Relaxed crystal structures

Sn2Se3 (R-3m), relaxed in rev-vdW-DF2:
{"group": "R-3m", "cell": {"a": 4.04, "c": 27.658}, "sites": [["Sn", "6c", 0, 0, 0.3993], ["Se", "3a", 0, 0, 0], ["Se", "6c", 0, 0, 0.2128]]}

Sn2Se2S (R-3m), relaxed in rev-vdW-DF2:
{"group": "R-3m", "cell": {"a": 3.989, "c": 27.286}, "sites": [["Sn", "6c", 0, 0, 0.3956], ["S", "3a", 0, 0, 0], ["Se", "6c", 0, 0, 0.2156]]}

LiSn2As2 (R-3m), relaxed in rev-vdW-DF2:
{"group": "R-3m", "cell": {"a": 4.025, "c": 25.275}, "sites": [["Li", "3a", 0, 0, 0], ["Sn", "6c", 0, 0, 0.2149], ["As", "6c", 0, 0, 0.3959]]}

LiSn2As2 (R-3m), relaxed in rev-vdW-DF2:
{"group": "R-3m", "cell": {"a": 4.011, "c": 25.704}, "sites": [["Li", "3a", 0, 0, 0], ["Sn", "6c", 0, 0, 0.1189], ["As", "6c", 0, 0, 0.3966]]}

Sn3P2 (R-3m), relaxed in rev-vdW-DF2:
{"group": "R-3m", "cell": {"a": 4.015, "c": 25.834}, "sites": [["Sn", "3a", 0, 0, 0], ["Sn", "6c", 0, 0, 0.2119], ["P", "6c", 0, 0, 0.3998]]}

CaSn2P2 (R-3m), relaxed in rev-vdW-DF2:
{"group": "R-3m", "cell": {"a": 4.055, "c": 25.954}, "sites": [["Ca", "3a", 0, 0, 0], ["Sn", "6c", 0, 0, 0.2133], ["P", "6c", 0, 0, 0.401]]}

Sc2AsTe2 (R-3m), relaxed in rev-vdW-DF2:
{"group": "R-3m", "cell": {"a": 3.89, "c": 29.437}, "sites": [["Sc", "6c", 0, 0, 0.3866], ["As", "3a", 0, 0, 0], ["Te", "6c", 0, 0, 0.2184]]}

RbSn2P2 (R-3m), relaxed in rev-vdW-DF2:
{"group": "R-3m", "cell": {"a": 3.984, "c": 29.999}, "sites": [["Rb", "3a", 0, 0, 0], ["Sn", "6c", 0, 0, 0.2086], ["P", "6c", 0, 0, 0.4158]]}

CuSn2As2 (R-3m), relaxed in rev-vdW-DF2:
{"group": "R-3m", "cell": {"a": 4.019, "c": 24.527}, "sites": [["Cu", "3a", 0, 0, 0], ["Sn", "6c", 0, 0, 0.1161], ["As", "6c", 0, 0, 0.3866]]}

Sn2TeS2 (R-3m), relaxed in rev-vdW-DF2:
{"group": "R-3m", "cell": {"a": 4.01, "c": 27.676}, "sites": [["Sn", "6c", 0, 0, 0.4082], ["Te", "3a", 0, 0, 0], ["S", "6c", 0, 0, 0.2094]]}

Sn2Te2S (R-3m), relaxed in rev-vdW-DF2:
{"group": "R-3m", "cell": {"a": 4.166, "c": 28.576}, "sites": [["Sn", "6c", 0, 0, 0.3909], ["S", "3a", 0, 0, 0], ["Te", "6c", 0, 0, 0.2156]]}

LiSn2As2 (P-3m1), relaxed in rev-vdW-DF2:
{"group": "P-3m1", "cell": {"a": 4.016, "c": 17.866}, "sites": [["Li", "2d", "1/3", "2/3", 0.7379], ["Sn", "2c", 0, 0, 0.0869], ["Sn", "2d", "1/3", "2/3", 0.5686], ["As", "2d", "1/3", "2/3", 0.1639], ["As", "2c", 0, 0, 0.3504]]}

LiSn2As2 (R3m), relaxed in rev-vdW-DF2:
{"group": "R3m", "cell": {"a": 4.039, "c": 27.291}, "sites": [["Li", "3a", 0, 0, 0.3693], ["Sn", "3a", 0, 0, 0.9341], ["Sn", "3a", 0, 0, 0.1776], ["As", "3a", 0, 0, 0.6539], ["As", "3a", 0, 0, 0.4632]]}
